Relaxed structures: Fm-3m NaBr(100) on I4/mcm Ba3TiS5(001)

4 cells of NaBr(100) on 1 of Ba3TiS5(001), with [01-1] along [100]; the film is strained by +1.2% and +1.2% in the plane and −0.2% along its normal. The learned potential PET-MAD placed the film on the substrate, for up to three pairs of terminations. DFT then relaxed up to 6 Å on each side of the interface, with the rest of the substrate held and the rest of the film rigid, and the same atoms of each slab alone.

The interface (18 Ba, 28 Br, 28 Na, 30 S and 6 Ti atoms), relaxed in r2SCAN+rVV10:
110
Lattice="8.4275 0 0 0 8.4275 0 0 0 56" pbc="T T F"
S 3.976 4.101 7.187
Ba 3.47 6.873 7.464
Ba 1.348 3.05 7.575
S 2.66 0.915 9.327
S 1.265 5.568 9.368
S 7.304 2.8 9.514
S 5.559 7.115 9.578
Ti 0.041 4.239 10.755
Ba 4.325 4.189 10.778
Ti 4.16 8.4 10.761
Ba 8.389 0.002 11.067
S 5.363 1.309 12.12
S 1.359 3.022 12.121
S 7.19 5.414 12.191
S 2.994 7.146 12.201
S 0 0 14.255
Ba 2.854 1.36 14.255
Ba 7.067 2.854 14.255
S 4.214 4.214 14.255
Ba 1.36 5.574 14.255
Ba 5.574 7.067 14.255
S 5.47 1.257 16.363
S 1.257 2.957 16.363
S 7.171 5.47 16.363
S 2.957 7.171 16.363
Ba 0 0 17.722
Ti 4.214 0 17.722
Ti 0 4.214 17.722
Ba 4.214 4.214 17.722
S 2.957 1.257 19.082
S 7.171 2.957 19.082
S 1.257 5.47 19.082
S 5.47 7.171 19.082
S 0 0 21.189
Ba 5.574 1.36 21.189
Ba 1.36 2.854 21.189
S 4.214 4.214 21.189
Ba 7.067 5.574 21.189
Ba 2.854 7.067 21.189
S 3.009 1.29 23.249
S 7.191 3.009 23.241
S 1.351 5.404 23.336
S 5.372 7.124 23.308
Ba 8.39 0.008 24.388
Ba 4.336 4.199 24.623
Ti 4.185 0.031 24.686
Ti 0.027 4.185 24.695
S 5.574 1.314 25.865
S 7.282 5.62 25.922
S 1.258 2.849 26.066
S 2.66 7.536 26.105
Ba 1.342 5.432 27.811
Ba 3.405 1.552 27.981
S 3.991 4.349 28.203
Br 1.532 1.64 30.931
Na 3.807 4.022 30.863
Br 5.629 1.592 31.016
Br 1.42 5.95 31.117
Na 7.691 3.706 31.18
Na 7.804 8.088 31.235
Br 5.892 5.981 31.255
Na 3.693 7.824 31.331
Na 1.573 1.722 34.018
Na 5.709 1.701 34.039
Br 3.64 3.823 33.99
Br 7.863 3.76 34.063
Na 1.51 5.891 34.086
Na 5.78 5.908 34.107
Br 3.62 8.012 34.128
Br 7.88 8.067 34.109
Br 1.538 1.702 37.013
Br 5.752 1.702 37.013
Na 3.645 3.808 37.013
Na 7.859 3.808 37.013
Br 1.538 5.915 37.013
Br 5.752 5.915 37.013
Na 3.645 8.022 37.013
Na 7.859 8.022 37.013
Na 1.538 1.702 39.951
Na 5.752 1.702 39.951
Br 3.645 3.808 39.951
Br 7.859 3.808 39.951
Na 1.538 5.915 39.951
Na 5.752 5.915 39.951
Br 3.645 8.022 39.951
Br 7.859 8.022 39.951
Br 1.538 1.702 42.889
Br 5.752 1.702 42.889
Na 3.645 3.808 42.889
Na 7.859 3.808 42.889
Br 1.538 5.915 42.889
Br 5.752 5.915 42.889
Na 3.645 8.022 42.889
Na 7.859 8.022 42.889
Na 1.548 1.704 45.849
Na 5.762 1.704 45.849
Br 3.644 3.805 45.812
Br 7.858 3.805 45.812
Na 1.548 5.918 45.849
Na 5.762 5.918 45.849
Br 3.644 8.019 45.812
Br 7.858 8.019 45.812
Na 3.648 3.805 48.701
Na 7.862 3.805 48.701
Na 3.648 8.019 48.701
Na 7.862 8.019 48.701
Br 1.54 1.696 48.825
Br 5.753 1.696 48.825
Br 1.54 5.91 48.825
Br 5.753 5.91 48.825

The strained slab of Fm-3m NaBr(100) alone (28 Br and 28 Na atoms), relaxed in r2SCAN+rVV10:
56
Lattice="8.4275 0 0 0 8.4275 0 0 0 32" pbc="T T F"
Br 1.567 1.706 7.125
Br 5.78 1.706 7.125
Br 1.567 5.92 7.125
Br 5.78 5.92 7.125
Na 3.675 3.814 7.249
Na 7.888 3.814 7.249
Na 3.675 8.027 7.249
Na 7.888 8.027 7.249
Na 1.564 1.707 10.105
Na 5.778 1.707 10.105
Br 3.67 3.814 10.14
Br 7.884 3.814 10.14
Na 1.564 5.921 10.105
Na 5.778 5.921 10.105
Br 3.67 8.028 10.14
Br 7.884 8.028 10.14
Br 1.564 1.71 13.062
Br 5.778 1.71 13.062
Na 3.671 3.817 13.062
Na 7.884 3.817 13.062
Br 1.564 5.924 13.062
Br 5.778 5.924 13.062
Na 3.671 8.031 13.062
Na 7.884 8.031 13.062
Na 1.564 1.71 16.001
Na 5.778 1.71 16.001
Br 3.671 3.817 16.001
Br 7.884 3.817 16.001
Na 1.564 5.924 16.001
Na 5.778 5.924 16.001
Br 3.671 8.031 16.001
Br 7.884 8.031 16.001
Br 1.564 1.71 18.939
Br 5.778 1.71 18.939
Na 3.671 3.817 18.939
Na 7.884 3.817 18.939
Br 1.564 5.924 18.939
Br 5.778 5.924 18.939
Na 3.671 8.031 18.939
Na 7.884 8.031 18.939
Na 1.573 1.713 21.898
Na 5.787 1.713 21.898
Br 3.67 3.814 21.862
Br 7.883 3.814 21.862
Na 1.573 5.927 21.898
Na 5.787 5.927 21.898
Br 3.67 8.027 21.862
Br 7.883 8.027 21.862
Na 3.674 3.814 24.75
Na 7.887 3.814 24.75
Na 3.674 8.028 24.75
Na 7.887 8.028 24.75
Br 1.565 1.705 24.875
Br 5.779 1.705 24.875
Br 1.565 5.918 24.875
Br 5.779 5.918 24.875
